Relaxed crystal structures

Ba3TiO5 (P4/mmm), relaxed in r2SCAN:
{"group": "P4/mmm", "cell": {"a": 3.991, "c": 9.412}, "sites": [["Ti", "1a", 0, 0, 0], ["O", "2f", 0, 0.5, 0], ["Ba", "2h", 0.5, 0.5, 0.2059], ["O", "2g", 0, 0, 0.2108], ["Ba", "1b", 0, 0, 0.5], ["O", "1d", 0.5, 0.5, 0.5]]}

Ba3VO5 (P4/mmm), relaxed in r2SCAN:
{"group": "P4/mmm", "cell": {"a": 4.006, "c": 9.258}, "sites": [["V", "1a", 0, 0, 0], ["O", "2f", 0, 0.5, 0], ["Ba", "2h", 0.5, 0.5, 0.1986], ["O", "2g", 0, 0, 0.2045], ["Ba", "1b", 0, 0, 0.5], ["O", "1d", 0.5, 0.5, 0.5]]}

Ba3CrO5 (P4/mmm), relaxed in r2SCAN:
{"group": "P4/mmm", "cell": {"a": 3.961, "c": 9.313}, "sites": [["Cr", "1a", 0, 0, 0], ["O", "2f", 0, 0.5, 0], ["Ba", "2h", 0.5, 0.5, 0.2001], ["O", "2g", 0, 0, 0.205], ["Ba", "1b", 0, 0, 0.5], ["O", "1d", 0.5, 0.5, 0.5]]}

Ba3CrO5 (P4/mmm), relaxed in PBEsol:
{"group": "P4/mmm", "cell": {"a": 3.891, "c": 9.287}, "sites": [["Cr", "1a", 0, 0, 0], ["O", "2f", 0, 0.5, 0], ["Ba", "2h", 0.5, 0.5, 0.2032], ["O", "2g", 0, 0, 0.2093], ["Ba", "1b", 0, 0, 0.5], ["O", "1d", 0.5, 0.5, 0.5]]}

Ba3TiO5 (P4/nmm), relaxed in r2SCAN:
{"group": "P4/nmm", "origin": 2, "cell": {"a": 4.071, "c": 19.287}, "sites": [["O", "2a", 0.75, 0.25, 0], ["Ba", "2c", 0.25, 0.25, 0.067], ["O", "2c", 0.25, 0.25, 0.229], ["Ba", "2c", 0.25, 0.25, 0.769], ["Ti", "2c", 0.25, 0.25, 0.3284], ["O", "4f", 0.75, 0.25, 0.3283], ["Ba", "2c", 0.25, 0.25, 0.5721], ["O", "2c", 0.25, 0.25, 0.4307]]}

Ba3HfO5 (P4/nmm), relaxed in r2SCAN:
{"group": "P4/nmm", "origin": 2, "cell": {"a": 4.203, "c": 19.324}, "sites": [["O", "2a", 0.75, 0.25, 0], ["Ba", "2c", 0.25, 0.25, 0.0639], ["O", "2c", 0.25, 0.25, 0.2197], ["Ba", "2c", 0.25, 0.25, 0.7761], ["Hf", "2c", 0.25, 0.25, 0.3258], ["O", "4f", 0.75, 0.25, 0.3256], ["Ba", "2c", 0.25, 0.25, 0.571], ["O", "2c", 0.25, 0.25, 0.4353]]}

Ba3HfO5 (I-42m), relaxed in r2SCAN:
{"group": "I-42m", "cell": {"a": 5.916, "c": 38.23}, "sites": [["Ba", "8i", 0.2364, 0.2364, 0.2126], ["Ba", "8i", 0.2637, 0.2637, 0.8597], ["Ba", "8i", 0.2428, 0.2428, 0.4641], ["Hf", "8i", 0.2436, 0.2436, 0.0882], ["O", "4d", 0, 0.5, 0.25], ["O", "4e", 0, 0, 0.0814], ["O", "4e", 0, 0, 0.3079], ["O", "4e", 0, 0, 0.4073], ["O", "8h", 0, 0.5, 0.0889], ["O", "8i", 0.209, 0.209, 0.1421], ["O", "8i", 0.2329, 0.2329, 0.5333]]}

Ba3GeO5 (P4/mmm), relaxed in r2SCAN:
{"group": "P4/mmm", "cell": {"a": 3.98, "c": 9.245}, "sites": [["Ge", "1a", 0, 0, 0], ["O", "2f", 0, 0.5, 0], ["Ba", "2h", 0.5, 0.5, 0.2021], ["O", "2g", 0, 0, 0.2039], ["Ba", "1b", 0, 0, 0.5], ["O", "1d", 0.5, 0.5, 0.5]]}

Ba3BeO3(O2) (Pmma), relaxed in r2SCAN:
{"group": "Pmma", "cell": {"a": 5.334, "b": 10.369, "c": 5.642}, "sites": [["Ba", "2e", 0.25, 0, 0.2547], ["Ba", "4k", 0.25, 0.3276, 0.7512], ["Be", "2f", 0.25, 0.5, 0.1737], ["O", "2b", 0, 0.5, 0], ["O", "4k", 0.25, 0.0712, 0.7601], ["O", "4k", 0.25, 0.3526, 0.308]]}

Ba3BeO3(O2) (P21), relaxed in PBEsol:
{"group": "P2_1", "cell": {"a": 5.414, "b": 5.289, "c": 11.332, "beta": 95.02}, "sites": [["Ba", "2a", 0.1882, 0, 0.2024], ["Ba", "2a", 0.2594, 0.4919, 0.5273], ["Ba", "2a", 0.2972, 0.9898, 0.79], ["Be", "2a", 0.1036, 0.5104, 0.0512], ["O", "2a", 0.0337, 0.7683, 0.994], ["O", "2a", 0.2338, 0.9934, 0.4358], ["O", "2a", 0.2431, 0.503, 0.1755], ["O", "2a", 0.2519, 0.9922, 0.5655], ["O", "2a", 0.3016, 0.4926, 0.7473]]}

Ba3BeO3(O2) (Pma2), relaxed in PBEsol:
{"group": "Pma2", "cell": {"a": 5.286, "b": 5.474, "c": 10.846}, "sites": [["Ba", "2c", 0.25, 0.238, 0], ["Ba", "2c", 0.25, 0.2593, 0.3932], ["Ba", "2c", 0.25, 0.744, 0.7231], ["Be", "2c", 0.25, 0.8672, 0.2319], ["O", "2a", 0, 0, 0.1984], ["O", "2c", 0.25, 0.2413, 0.7593], ["O", "2c", 0.25, 0.2476, 0.6246], ["O", "2c", 0.25, 0.7006, 0.3471], ["O", "2c", 0.25, 0.7392, 0.9488]]}
